Relaxed point defects in NbMg2Li3O6 (Fddd)

Each is one defect in a periodic cell, named by the atoms that it adds and removes. Nearby atoms may have rearranged, and its site needn't be the most stable one. Unless it was free, the lattice is the bulk crystal's, which may come from another functional.

O in place of one Nb atom (Li24Mg16Nb7O49, charge -7), loosely relaxed in r2SCAN:
96
Lattice="0 -4.3119 -8.872 5.8805 -8.6238 0 -5.8805 -8.6238 0" pbc="T T T"
Li 0.665 -16.746 -8.802
Li -0.89 -18.473 -8.453
Li -3.818 -14.202 -8.271
Li 2.198 -14.035 -8.288
Li -0.723 -9.591 -8.33
O -0.93 -15.916 -8.151
O -3.539 -11.995 -8.175
Mg 2.197 -9.635 -8.208
O 2.323 -16.07 -8.112
Mg -0.811 -13.964 -8.073
O -0.626 -11.918 -8.135
O 2.13 -11.767 -8.129
O 5.097 -11.809 -8.087
O 2.247 -7.602 -8.053
O -0.829 -7.478 -8.145
Mg -0.707 -5.21 -8.038
Mg -3.784 -10.152 -7.582
O 0.498 -17.838 -7.268
Li -1.973 -11.596 -6.856
O -2.069 -9.54 -6.753
O -2.235 -14.101 -6.664
O 0.741 -13.857 -6.688
Nb 0.803 -11.844 -6.698
O 0.774 -9.86 -6.66
O 3.669 -9.572 -6.738
Nb -2.174 -7.514 -6.736
O 0.65 -5.508 -6.715
Nb -2.182 -16.203 -6.557
O 3.621 -14.136 -6.645
Li 3.729 -12.147 -6.555
Li 0.834 -7.327 -6.604
Li 0.685 -16.187 -6.505
Mg -0.249 -19.323 -6.355
Mg -3.888 -12.923 -6.218
O -4.228 -11.019 -5.8
O -0.693 -11.73 -5.276
O -0.807 -16.084 -5.189
O 2.269 -16.133 -5.225
Mg 2.166 -14.064 -5.185
O 2.102 -11.976 -5.208
Mg -0.683 -9.662 -5.238
O 2.298 -7.695 -5.19
O -0.817 -7.648 -5.22
Li -0.549 -5.277 -5.157
O 4.997 -11.967 -5.08
Li 2.389 -9.734 -5.108
Li -1.006 -13.992 -5.022
Li -3.768 -9.507 -4.878
O -3.52 -12.793 -4.316
Mg 0.732 -3.12 -3.974
Li -2.18 -11.624 -3.855
Li 0.779 -7.414 -3.864
Li 3.697 -11.885 -3.791
Li 0.635 -16.138 -3.732
O 0.806 -13.94 -3.68
O 0.66 -9.836 -3.661
O -2.117 -9.609 -3.705
Mg -2.194 -7.542 -3.663
O -2.36 -5.533 -3.656
Mg 0.704 -11.912 -3.637
Mg 3.646 -7.629 -3.621
O -5.138 -9.731 -3.527
O 3.631 -9.642 -3.518
O 0.507 -5.548 -3.463
O -1.978 -14.367 -3.432
Nb 2.23 -5.219 -2.62
O -0.823 -11.703 -2.297
Nb 5.146 -9.734 -2.278
O 2.162 -7.395 -2.261
O -0.707 -16.369 -2.17
Nb 2.197 -14.051 -2.151
O 2.189 -12.03 -2.246
Nb -0.704 -9.72 -2.196
Li 2.205 -9.55 -2.174
O -0.815 -7.721 -2.199
O -3.677 -7.443 -2.218
O -0.782 -3.106 -2.197
Li -0.755 -14.225 -2.126
Li -3.735 -9.806 -2.111
Li -0.722 -5.21 -2.138
O -3.776 -11.889 -2.04
O 0.719 -14.207 -0.895
Mg 0.725 -7.39 -0.889
O -2.318 -13.895 -0.83
Mg -2.256 -11.877 -0.763
Mg 3.606 -11.797 -0.807
O -2.158 -9.783 -0.832
O 0.66 -9.518 -0.795
O 0.764 -5.399 -0.76
O -2.28 -5.258 -0.786
O 3.721 -9.756 -0.739
O -5.251 -9.653 -0.742
Li -2.271 -7.687 -0.682
Li 3.678 -7.462 -0.661
Li 0.723 -3.303 -0.661
Mg 0.754 -16.247 -0.578

O in place of one Nb atom (Li24Mg16Nb7O49, charge -2, atomic moments summing to 0.9 μB), loosely relaxed in r2SCAN:
96
Lattice="0 -4.3119 -8.872 5.8805 -8.6238 0 -5.8805 -8.6238 0" pbc="T T T"
O 5.016 -11.922 -8.27
O -3.603 -11.821 -8.257
Li -0.781 -9.763 -8.25
Li 2.196 -14.005 -8.248
Li -3.615 -13.712 -8.232
Li -0.648 -18.567 -8.055
O 2.288 -16.232 -8.131
O -0.841 -16.014 -8.082
Mg -0.755 -13.981 -8.073
O -0.639 -11.919 -8.105
O 2.118 -11.764 -8.092
Mg 2.22 -9.713 -8.081
O 2.245 -7.652 -8.073
O -0.788 -7.399 -8.084
Mg -0.786 -5.283 -8.087
Mg -3.783 -9.888 -7.962
Li 3.72 -11.898 -6.795
Li 0.713 -16.314 -6.667
O -2.246 -14.113 -6.663
O 3.64 -14.132 -6.678
Li -2.487 -11.874 -6.678
O -2.181 -9.548 -6.673
Nb -2.254 -7.547 -6.69
O 0.716 -18.206 -6.65
Nb -2.227 -16.143 -6.648
O 0.717 -13.847 -6.637
Nb 0.707 -11.852 -6.641
O 0.732 -9.818 -6.643
O 3.649 -9.547 -6.624
Li 0.71 -7.779 -6.644
O 0.575 -5.059 -6.497
O -5.477 -12.226 -6.355
Mg -0.647 -18.342 -5.317
O 5.287 -11.944 -5.292
O -0.847 -16.207 -5.199
O 2.293 -16.031 -5.222
Mg 2.216 -13.989 -5.216
Mg -3.653 -13.873 -5.211
O 2.161 -11.921 -5.21
O -0.627 -11.757 -5.173
Li -3.791 -9.932 -5.243
Mg -0.757 -9.697 -5.214
O -0.797 -7.614 -5.224
O 2.233 -7.384 -5.224
Li 2.26 -9.806 -5.071
Li -0.729 -14.028 -5.044
O -3.561 -11.9 -5.024
Li -0.776 -5.472 -5
Li 0.747 -16.181 -3.823
Li -2.146 -11.826 -3.778
Li 0.745 -7.508 -3.819
O 0.812 -13.924 -3.657
Li 3.586 -11.889 -3.684
O -5.209 -9.797 -3.676
O 3.764 -9.655 -3.71
Mg 3.651 -7.556 -3.666
Mg -2.195 -7.539 -3.677
O -2.265 -5.455 -3.66
Mg 0.834 -3.216 -3.697
O -2.254 -14.11 -3.62
Mg 0.747 -11.869 -3.627
O 0.689 -9.79 -3.649
O -2.109 -9.598 -3.644
O 0.811 -5.299 -3.639
O -0.725 -16.327 -2.258
O -3.691 -7.416 -2.276
O -0.733 -3.108 -2.279
Li -0.731 -14.076 -2.187
Nb 2.199 -14.063 -2.173
O -3.682 -11.99 -2.154
O 2.211 -12.004 -2.224
O -0.727 -11.715 -2.2
Nb -0.724 -9.691 -2.211
Li 2.211 -9.728 -2.214
Nb 5.167 -9.692 -2.241
Li -3.661 -9.638 -2.226
O -0.721 -7.675 -2.227
O 2.211 -7.412 -2.216
Nb 2.211 -5.366 -2.206
Li -0.726 -5.306 -2.237
O 0.79 -14.092 -0.791
O -2.282 -13.924 -0.77
Mg -2.201 -11.851 -0.758
Mg 3.689 -11.861 -0.802
O -2.125 -9.779 -0.791
O 3.723 -9.807 -0.836
O -5.229 -9.646 -0.772
O 0.676 -9.596 -0.764
Mg 0.742 -7.533 -0.789
O 0.801 -5.482 -0.771
O -2.247 -5.289 -0.809
Li 3.631 -7.527 -0.678
Mg 0.739 -16.185 -0.613
Li 0.723 -11.936 -0.594
Li -2.201 -7.524 -0.614
Li 0.76 -3.149 -0.592

O in place of one Nb atom (Li24Mg16Nb7O49, charge -4, atomic moments summing to 0.9 μB), loosely relaxed in r2SCAN:
96
Lattice="0 -4.3119 -8.872 5.8805 -8.6238 0 -5.8805 -8.6238 0" pbc="T T T"
Li 2.242 -14 -8.26
O 5.028 -11.898 -8.289
O -3.583 -11.815 -8.261
Li -0.756 -9.695 -8.268
O 2.272 -16.266 -8.15
O -0.823 -16.016 -8.088
Mg -0.75 -13.99 -8.076
Li -3.779 -13.727 -8.084
O -0.624 -11.935 -8.124
O 2.128 -11.76 -8.104
Mg 2.236 -9.714 -8.1
O 2.295 -7.69 -8.098
O -0.835 -7.517 -8.124
Li -0.629 -18.599 -7.984
Mg -3.796 -9.895 -7.957
Mg -0.659 -5.232 -7.958
Li 3.769 -11.836 -6.802
Li 0.709 -16.296 -6.677
O 3.616 -14.197 -6.718
O 0.731 -13.857 -6.655
Nb 0.722 -11.853 -6.654
O 0.742 -9.835 -6.662
O -2.19 -9.594 -6.675
Nb -2.251 -7.579 -6.716
Li 0.71 -7.512 -6.676
O 0.781 -5.643 -6.705
O 0.729 -18.168 -6.642
Nb -2.248 -16.135 -6.636
O -2.193 -14.128 -6.633
Li -2.53 -11.814 -6.65
O 3.677 -9.555 -6.633
O -0.341 -3.719 -6.034
Mg -3.791 -13.778 -5.362
Mg -0.622 -18.271 -5.288
Li -3.796 -9.969 -5.273
O -0.822 -16.192 -5.195
O 2.295 -16.045 -5.225
Mg 2.228 -14.009 -5.233
O 2.145 -11.947 -5.22
O -0.613 -11.754 -5.182
Mg -0.741 -9.698 -5.231
O -0.816 -7.655 -5.23
O 2.292 -7.505 -5.181
Li -0.607 -5.55 -5.249
Li -0.756 -14.043 -5.058
Li 2.285 -9.73 -5.076
O -3.564 -11.868 -5.026
O 5.045 -11.606 -4.894
Li 0.768 -16.205 -3.82
Li -2.169 -11.83 -3.835
Li 0.775 -7.547 -3.839
O 0.818 -13.928 -3.664
Li 3.601 -11.906 -3.733
O 0.7 -9.794 -3.658
Mg -2.184 -7.538 -3.698
Mg 3.679 -7.537 -3.651
O -2.265 -5.468 -3.675
O 0.8 -5.274 -3.672
Mg 0.845 -3.153 -3.735
O -2.244 -14.108 -3.625
Mg 0.756 -11.876 -3.637
O -5.183 -9.717 -3.623
O -2.09 -9.596 -3.641
O 3.753 -9.589 -3.643
O -3.671 -7.42 -2.277
Li -0.715 -5.293 -2.291
Nb 2.215 -5.345 -2.258
O -0.716 -16.29 -2.234
Li -0.727 -14.122 -2.159
Nb 2.218 -14.071 -2.19
O -3.679 -11.978 -2.151
O 2.222 -12.008 -2.237
O -0.711 -11.718 -2.205
Nb -0.717 -9.696 -2.215
Li 2.232 -9.699 -2.224
Nb 5.163 -9.677 -2.195
Li -3.673 -9.621 -2.206
O -0.711 -7.676 -2.24
O 2.204 -7.398 -2.228
O -0.696 -3.074 -2.203
O 0.808 -14.091 -0.794
O -2.282 -13.924 -0.8
Mg -2.183 -11.865 -0.756
Mg 3.684 -11.854 -0.806
O -2.105 -9.789 -0.799
O 3.719 -9.801 -0.808
O -5.207 -9.621 -0.771
O 0.693 -9.587 -0.778
Mg 0.752 -7.52 -0.803
O 0.809 -5.481 -0.793
O -2.231 -5.291 -0.838
Li 3.661 -7.515 -0.67
Mg 0.743 -16.18 -0.59
Li 0.715 -11.968 -0.576
Li -2.195 -7.548 -0.597
Li 0.752 -3.141 -0.594

O in place of one Nb atom (Li24Mg16Nb7O49, charge -6, atomic moments summing to 0.9 μB), loosely relaxed in r2SCAN:
96
Lattice="0 -4.3119 -8.872 5.8805 -8.6238 0 -5.8805 -8.6238 0" pbc="T T T"
Li 2.211 -13.935 -8.268
Li -0.764 -9.626 -8.304
O 2.235 -16.257 -8.157
O 5.075 -11.856 -8.191
O -3.747 -11.809 -8.216
Mg 2.106 -9.572 -8.167
O -0.844 -16.004 -8.082
Mg -0.801 -13.963 -8.055
Li -3.844 -13.884 -8.134
O -0.7 -11.887 -8.144
O 2.073 -11.684 -8.142
Mg -3.751 -9.811 -8.096
O -0.868 -7.482 -8.123
O 2.212 -7.527 -8.066
Mg -0.795 -5.254 -8.103
Li -0.771 -18.448 -8.025
O 0.694 -18.315 -6.831
Li 0.692 -7.289 -6.76
O 3.561 -14.179 -6.719
O -2.283 -14.103 -6.719
O 0.719 -13.781 -6.707
Li -2.487 -11.82 -6.709
Nb 0.701 -11.79 -6.703
Mg -5.338 -11.715 -6.678
O 0.682 -9.774 -6.698
O -2.202 -9.552 -6.726
O 3.499 -9.488 -6.699
Nb -2.278 -7.553 -6.713
O 0.605 -5.333 -6.73
Li 0.621 -16.478 -6.615
Nb -2.191 -16.192 -6.571
Li 3.836 -11.556 -6.568
Mg -3.873 -13.84 -5.449
Mg 2.166 -13.979 -5.275
O -3.875 -11.724 -5.314
Li -4.144 -9.781 -5.278
Mg -0.752 -9.639 -5.266
Li -0.78 -5.216 -5.255
O -0.85 -16.063 -5.185
O 2.207 -16.078 -5.244
O 5.065 -11.964 -5.192
O 2.091 -11.871 -5.243
O -0.666 -11.661 -5.234
O -0.869 -7.621 -5.24
O 2.265 -7.384 -5.159
Li 2.265 -9.726 -5.088
Li -0.933 -13.965 -4.879
O -2.628 -13.26 -4.101
Li 3.714 -11.731 -3.965
Li -2.456 -11.467 -4.037
Mg 0.624 -3.237 -3.861
Li 0.637 -16.23 -3.821
Li 0.72 -7.338 -3.821
O 0.833 -13.833 -3.72
Mg 0.715 -11.815 -3.672
O 0.649 -9.766 -3.668
O -2.115 -9.585 -3.661
Mg -2.258 -7.549 -3.701
O -2.318 -5.507 -3.711
O 0.785 -5.319 -3.662
O -5.147 -9.802 -3.574
Mg 3.638 -7.708 -3.622
O 3.591 -9.678 -3.543
O -1.714 -14.596 -3.006
Nb 2.391 -5.288 -2.392
Nb 2.197 -14.016 -2.265
Nb 5.16 -9.776 -2.325
O -0.771 -7.652 -2.251
O -3.721 -7.393 -2.269
Li -0.648 -5.23 -2.258
O -0.677 -16.484 -2.192
O 2.163 -11.977 -2.225
O -3.73 -11.901 -2.161
Li -3.752 -9.788 -2.165
Nb -0.724 -9.655 -2.216
O 2.145 -7.355 -2.237
O -0.767 -3.173 -2.23
O -0.702 -11.671 -2.136
Li 2.223 -9.725 -2.138
Li -0.695 -13.658 -1.881
O 0.791 -14.072 -0.846
Mg 3.641 -11.838 -0.816
O 3.692 -9.82 -0.772
O -5.26 -9.698 -0.773
O -2.145 -9.729 -0.806
O 0.657 -9.528 -0.774
Mg 0.712 -7.403 -0.847
O 0.792 -5.388 -0.842
O -2.293 -5.28 -0.825
Mg 0.68 -16.202 -0.705
O -2.333 -13.778 -0.704
Mg -2.303 -11.758 -0.706
Li 0.733 -3.203 -0.692
Li 0.703 -11.909 -0.553
Li -2.311 -7.589 -0.599
Li 3.694 -7.471 -0.627

Li in place of one O atom (Li25Mg16Nb8O47, charge +1), loosely relaxed in r2SCAN:
96
Lattice="0 -4.3119 -8.872 5.8805 -8.6238 0 -5.8805 -8.6238 0" pbc="T T T"
Li -0.732 -18.354 -8.252
Li -3.664 -14.027 -8.177
Li 2.193 -14.02 -8.223
Li -0.744 -9.72 -8.22
O 2.26 -16.278 -8.075
O -0.792 -16.109 -8.087
Mg -0.726 -14.035 -8.08
O -0.672 -11.953 -8.1
O 5.206 -11.955 -8.126
O -3.746 -11.802 -8.122
O 2.134 -11.777 -8.099
Mg -3.674 -9.726 -8.105
Mg 2.199 -9.706 -8.091
O 2.273 -7.635 -8.095
O -0.816 -7.49 -8.078
Mg -0.748 -5.42 -8.093
Nb -2.213 -16.181 -6.658
O -2.211 -14.151 -6.658
O 0.737 -13.871 -6.652
Li -2.193 -11.955 -6.706
Nb -5.172 -11.898 -6.688
Nb 0.732 -11.856 -6.661
Li 3.657 -11.825 -6.654
O 0.735 -9.841 -6.657
O -2.188 -9.582 -6.675
O 3.681 -9.571 -6.662
O 0.729 -5.275 -6.665
O 0.771 -18.494 -6.644
Li 0.735 -16.216 -6.642
O 3.666 -14.171 -6.649
Li 0.726 -7.561 -6.646
Nb -2.218 -7.548 -6.648
Li -3.502 -10.036 -5.386
Mg -0.725 -18.337 -5.245
O -0.809 -16.245 -5.222
O 2.272 -16.104 -5.162
Mg -3.686 -14.019 -5.223
Mg 2.204 -13.997 -5.225
O -3.747 -11.951 -5.231
O 2.134 -11.923 -5.219
O -0.685 -11.776 -5.222
O 5.215 -11.787 -5.237
Mg -0.734 -9.703 -5.23
O -0.791 -7.634 -5.217
O 2.269 -7.474 -5.214
Li -0.803 -13.893 -5.129
Li 2.198 -9.726 -5.099
Li -0.73 -5.353 -5.081
Li 0.435 -15.731 -3.85
Li -2.216 -11.895 -3.796
Li 3.688 -11.879 -3.81
Li 0.762 -7.58 -3.81
O -2.277 -14.096 -3.662
O 0.784 -13.886 -3.674
Mg 0.727 -11.843 -3.66
O 0.634 -9.785 -3.656
O -2.216 -9.574 -3.651
O 3.756 -9.626 -3.682
Mg 3.651 -7.55 -3.669
O -2.263 -5.417 -3.667
O 0.801 -5.306 -3.658
Li -3.993 -8.741 -3.649
Mg -2.068 -7.427 -3.648
Mg 0.709 -3.221 -3.637
O -0.679 -16.336 -2.312
O -3.684 -7.387 -2.311
Nb 2.204 -13.988 -2.223
Li -0.749 -13.904 -2.21
O -3.666 -12.009 -2.188
O 2.183 -11.988 -2.208
O -0.756 -11.725 -2.232
Nb -0.768 -9.706 -2.215
Li 2.156 -9.721 -2.187
Nb 5.101 -9.698 -2.233
O -0.728 -7.691 -2.202
O 2.215 -7.421 -2.213
Nb 2.192 -5.403 -2.225
Li -0.727 -5.307 -2.198
O -0.761 -3.122 -2.213
Li -3.688 -10.102 -1.868
Mg 0.761 -16.203 -0.835
O 0.802 -14.119 -0.796
O -2.264 -13.962 -0.779
Mg -2.168 -11.915 -0.758
Mg 3.668 -11.873 -0.771
O -2.143 -9.824 -0.755
O -5.227 -9.637 -0.787
O 0.644 -9.633 -0.788
Mg 0.729 -7.555 -0.787
O 0.799 -5.476 -0.779
O -2.284 -5.318 -0.789
O 3.713 -9.836 -0.74
Li 0.741 -11.846 -0.617
Li -2.189 -7.555 -0.62
Li 3.648 -7.502 -0.595
Li 0.69 -3.29 -0.613

Li in place of one O atom (Li25Mg16Nb8O47, charge +2, atomic moments summing to 0.4 μB), loosely relaxed in r2SCAN:
96
Lattice="0 -4.3119 -8.872 5.8805 -8.6238 0 -5.8805 -8.6238 0" pbc="T T T"
Li -1.11 -18.815 -8.284
Li -3.658 -14.101 -8.286
Li -0.672 -9.672 -8.257
Li 0.472 -17.223 -8.242
Li 2.21 -13.896 -8.215
O 2.18 -16.397 -8.065
O -0.792 -15.996 -8.072
Mg -0.752 -13.969 -8.075
O 5.206 -12.004 -8.074
O -0.673 -11.916 -8.074
O -3.749 -11.834 -8.052
O 2.14 -11.774 -8.082
Mg -3.432 -9.88 -8.131
Mg 2.185 -9.69 -8.083
O 2.282 -7.626 -8.09
O -0.86 -7.508 -8.087
Mg -0.785 -5.458 -8.108
O 3.641 -14.185 -6.669
O 3.734 -9.574 -6.705
Nb -2.219 -16.162 -6.643
O -2.219 -14.151 -6.626
O 0.732 -13.855 -6.624
Nb -5.143 -12.036 -6.633
Li -2.185 -11.905 -6.596
Li 3.655 -11.912 -6.614
Nb 0.732 -11.833 -6.639
O 0.737 -9.819 -6.642
O -2.233 -9.602 -6.59
Nb -2.258 -7.575 -6.635
Li 0.706 -7.612 -6.644
O 0.714 -5.355 -6.635
Li 0.699 -15.781 -6.428
Mg -0.801 -18.341 -5.181
O -0.789 -16.284 -5.215
O 2.238 -16.072 -5.192
Mg -3.642 -14.058 -5.168
Mg 2.223 -13.977 -5.196
O -3.761 -11.924 -5.221
O 2.148 -11.923 -5.201
O -0.662 -11.777 -5.19
O 5.238 -11.737 -5.247
Mg -0.736 -9.704 -5.204
O -0.844 -7.633 -5.212
O 2.286 -7.49 -5.202
Li -0.75 -13.937 -5.023
Li -3.596 -9.756 -4.951
Li 2.186 -9.702 -5.036
Li -0.743 -5.535 -5.002
Li 0.737 -16.222 -3.777
Li -2.175 -11.874 -3.755
Li 3.646 -11.844 -3.756
Li 0.748 -7.573 -3.777
O -5.222 -9.789 -3.676
O 0.665 -9.763 -3.652
O 0.811 -5.312 -3.665
O -2.259 -14.093 -3.647
O 0.797 -13.927 -3.628
Mg 0.746 -11.843 -3.64
O -2.148 -9.624 -3.641
O 3.729 -9.622 -3.648
Mg -2.227 -7.551 -3.638
Mg 3.7 -7.539 -3.636
O -2.284 -5.479 -3.646
Mg 0.734 -3.235 -3.643
Li 2.214 -9.57 -2.254
O -0.737 -16.331 -2.194
Li -0.733 -14.037 -2.195
Nb 2.189 -14.039 -2.218
O -3.657 -11.997 -2.221
O 2.212 -12.014 -2.202
O -0.686 -11.692 -2.18
Li -3.676 -9.743 -2.195
Nb -0.748 -9.673 -2.224
Nb 5.146 -9.723 -2.215
O -0.74 -7.669 -2.218
O -3.681 -7.421 -2.198
O 2.207 -7.412 -2.214
Li -0.743 -5.402 -2.215
Nb 2.204 -5.386 -2.212
O -0.736 -3.108 -2.228
Li 0.915 -11.47 -0.89
Mg 0.739 -16.214 -0.77
O -2.274 -13.936 -0.773
Mg -2.169 -11.859 -0.782
Mg 3.68 -11.893 -0.795
O -2.14 -9.769 -0.774
O 3.719 -9.806 -0.78
O -5.224 -9.662 -0.762
O 0.678 -9.58 -0.774
Mg 0.724 -7.527 -0.778
O 0.808 -5.461 -0.773
O -2.224 -5.34 -0.804
O 0.829 -14.157 -0.694
Li 3.598 -7.681 -0.706
Li -2.174 -7.597 -0.681
Li 0.738 -3.242 -0.647

Mg in place of one O atom (Li24Mg17Nb8O47, charge +2), loosely relaxed in r2SCAN:
96
Lattice="0 -4.3119 -8.872 5.8805 -8.6238 0 -5.8805 -8.6238 0" pbc="T T T"
Li 1.145 -14.996 -8.38
Li -0.801 -18.503 -8.279
Li -3.712 -14.083 -8.259
Li -0.741 -9.769 -8.259
Mg -0.904 -13.926 -8.066
Li 2.659 -13.536 -8.119
O 5.205 -11.959 -8.063
O -0.679 -11.927 -8.075
O -3.756 -11.82 -8.062
O 2.154 -11.756 -8.082
Mg -3.656 -9.799 -8.087
Mg 2.199 -9.728 -8.091
O 2.293 -7.654 -8.094
O -0.804 -7.536 -8.097
Mg -0.695 -5.457 -8.081
O 2.224 -16.384 -8.015
O -0.698 -16.05 -8.041
O 0.794 -13.957 -6.761
O 3.708 -14.221 -6.653
O 3.694 -9.584 -6.662
Nb -2.257 -16.202 -6.638
O -2.228 -14.192 -6.617
Nb -5.148 -11.928 -6.627
Nb 0.733 -11.869 -6.639
Li -2.228 -11.797 -6.611
Li 3.702 -11.731 -6.595
O 0.746 -9.878 -6.629
O -2.188 -9.619 -6.631
Nb -2.112 -7.622 -6.629
Li 0.752 -7.595 -6.625
O 0.738 -5.345 -6.634
Mg 0.735 -16.374 -6.528
Mg -0.777 -18.403 -5.171
O -0.774 -16.311 -5.213
O 2.254 -16.139 -5.221
Mg 2.228 -14.05 -5.231
Mg -3.67 -14.048 -5.191
O 2.134 -11.988 -5.211
O -3.757 -11.944 -5.199
O -0.659 -11.843 -5.212
O 5.207 -11.807 -5.202
Mg -0.729 -9.768 -5.186
O -0.79 -7.682 -5.187
O 2.283 -7.515 -5.202
Li -0.768 -14.028 -5.02
Li -3.638 -9.812 -4.953
Li 2.179 -9.749 -5.006
Li -0.742 -5.425 -5.034
Li -2.198 -11.913 -3.751
Li 3.653 -11.9 -3.765
Li 0.732 -16.242 -3.694
O -2.275 -14.139 -3.653
O 0.803 -13.99 -3.674
O -2.143 -9.666 -3.651
Li 0.723 -7.567 -3.749
O -2.276 -5.522 -3.661
O 0.798 -5.34 -3.656
Mg 0.729 -11.911 -3.637
O -5.227 -9.823 -3.615
O 0.657 -9.835 -3.64
O 3.719 -9.664 -3.635
Mg -2.227 -7.601 -3.639
Mg 3.673 -7.593 -3.631
Mg 0.721 -3.266 -3.631
Li -0.751 -14.165 -2.262
O -0.752 -16.35 -2.199
Nb 2.208 -14.088 -2.234
O 2.145 -12.068 -2.166
O -3.686 -12.027 -2.207
O -0.751 -11.758 -2.209
Li -3.692 -9.761 -2.175
Nb 5.128 -9.754 -2.195
Nb -0.753 -9.725 -2.217
Li 2.181 -9.698 -2.184
O -0.754 -7.715 -2.222
O -3.686 -7.469 -2.208
O 2.198 -7.43 -2.208
Li -0.745 -5.406 -2.211
Nb 2.192 -5.41 -2.219
O -0.77 -3.139 -2.205
Li 0.531 -12.298 -0.871
Mg 0.73 -16.225 -0.768
O 0.773 -14.179 -0.792
O -2.27 -13.962 -0.773
Mg -2.205 -11.889 -0.791
Mg 3.63 -11.914 -0.776
O -2.166 -9.821 -0.77
O -5.228 -9.668 -0.751
O 0.635 -9.572 -0.783
Mg 0.718 -7.544 -0.786
O 0.796 -5.485 -0.771
O -2.286 -5.366 -0.774
O 3.727 -9.833 -0.726
Li -2.209 -7.541 -0.665
Li 3.708 -7.464 -0.707
Li 0.711 -3.303 -0.66

Mg in place of one O atom (Li24Mg17Nb8O47, charge +3, atomic moments summing to 0.4 μB), loosely relaxed in r2SCAN:
96
Lattice="0 -4.3119 -8.872 5.8805 -8.6238 0 -5.8805 -8.6238 0" pbc="T T T"
Li -0.885 -18.536 -8.287
Li -3.678 -14.103 -8.269
Li -0.725 -9.81 -8.223
O 2.204 -16.333 -8.053
Mg -0.779 -13.987 -8.073
O 5.192 -11.965 -8.053
Mg -3.621 -9.786 -8.109
Mg 2.191 -9.743 -8.079
O 2.266 -7.663 -8.088
O -0.808 -7.543 -8.068
Mg -0.789 -5.46 -8.099
O -0.768 -16.099 -8.048
Li 2.346 -13.694 -7.973
O -0.679 -11.942 -8.036
O -3.786 -11.797 -8.033
O 2.133 -11.789 -8.042
O 3.698 -9.603 -6.661
Nb -2.274 -16.204 -6.645
Mg 0.73 -15.982 -6.644
O -2.22 -14.201 -6.63
O 3.68 -14.213 -6.63
O 0.756 -13.931 -6.634
Nb -5.167 -12.047 -6.626
Li -2.234 -11.845 -6.613
Nb 0.708 -11.845 -6.594
Li 3.675 -11.753 -6.604
O 0.721 -9.859 -6.614
O -2.255 -9.611 -6.596
Nb -2.161 -7.61 -6.621
Li 0.724 -7.646 -6.639
O 0.72 -5.363 -6.63
O -0.747 -16.31 -5.251
Mg -0.809 -18.368 -5.157
O 2.219 -16.107 -5.232
Mg -3.641 -14.058 -5.165
Mg 2.243 -14.002 -5.17
O 2.132 -11.954 -5.168
O -3.772 -11.941 -5.206
O -0.673 -11.818 -5.164
O 5.22 -11.758 -5.224
Mg -0.749 -9.748 -5.159
O -0.826 -7.666 -5.18
O 2.284 -7.514 -5.19
Li -0.756 -13.954 -5.007
Li 2.182 -9.743 -5.035
Li -0.753 -5.505 -4.991
Li -3.601 -9.83 -4.933
Li 0.741 -16.272 -3.751
Li 3.664 -11.882 -3.752
Li 0.717 -7.554 -3.764
Li -2.182 -11.919 -3.728
O 0.803 -5.35 -3.661
O -2.264 -14.121 -3.642
O 0.803 -13.955 -3.622
Mg 0.748 -11.874 -3.577
O -5.246 -9.805 -3.641
O 0.658 -9.803 -3.623
O -2.15 -9.655 -3.622
O 3.714 -9.625 -3.64
Mg -2.244 -7.601 -3.619
Mg 3.714 -7.543 -3.644
O -2.284 -5.524 -3.624
Mg 0.727 -3.26 -3.636
Li 2.19 -9.384 -2.42
O -0.761 -16.355 -2.182
Li -0.765 -14.145 -2.232
Nb 2.181 -14.099 -2.205
O -3.684 -12.026 -2.205
O -0.732 -11.744 -2.161
Li -3.694 -9.732 -2.18
Nb -0.756 -9.717 -2.183
Nb 5.12 -9.749 -2.193
O -0.755 -7.704 -2.199
O -3.706 -7.472 -2.19
O 2.2 -7.434 -2.211
Li -0.739 -5.544 -2.225
Nb 2.185 -5.409 -2.203
O -0.729 -3.138 -2.236
O 2.185 -12.073 -2.087
Mg 0.711 -16.226 -0.752
O -2.283 -13.969 -0.765
Mg -2.226 -11.883 -0.78
O 3.668 -9.907 -0.755
Mg 0.719 -7.551 -0.75
O 0.795 -5.498 -0.761
O -2.26 -5.423 -0.754
Mg -2.043 -3.435 -0.795
O 0.776 -14.186 -0.728
Li 1.937 -10.814 -0.696
O -2.159 -9.812 -0.748
O -5.262 -9.67 -0.738
O 0.648 -9.571 -0.741
Li 3.647 -7.53 -0.66
Li 0.761 -3.277 -0.652
Li 0.394 -12.343 -0.645
Li -2.203 -7.559 -0.63
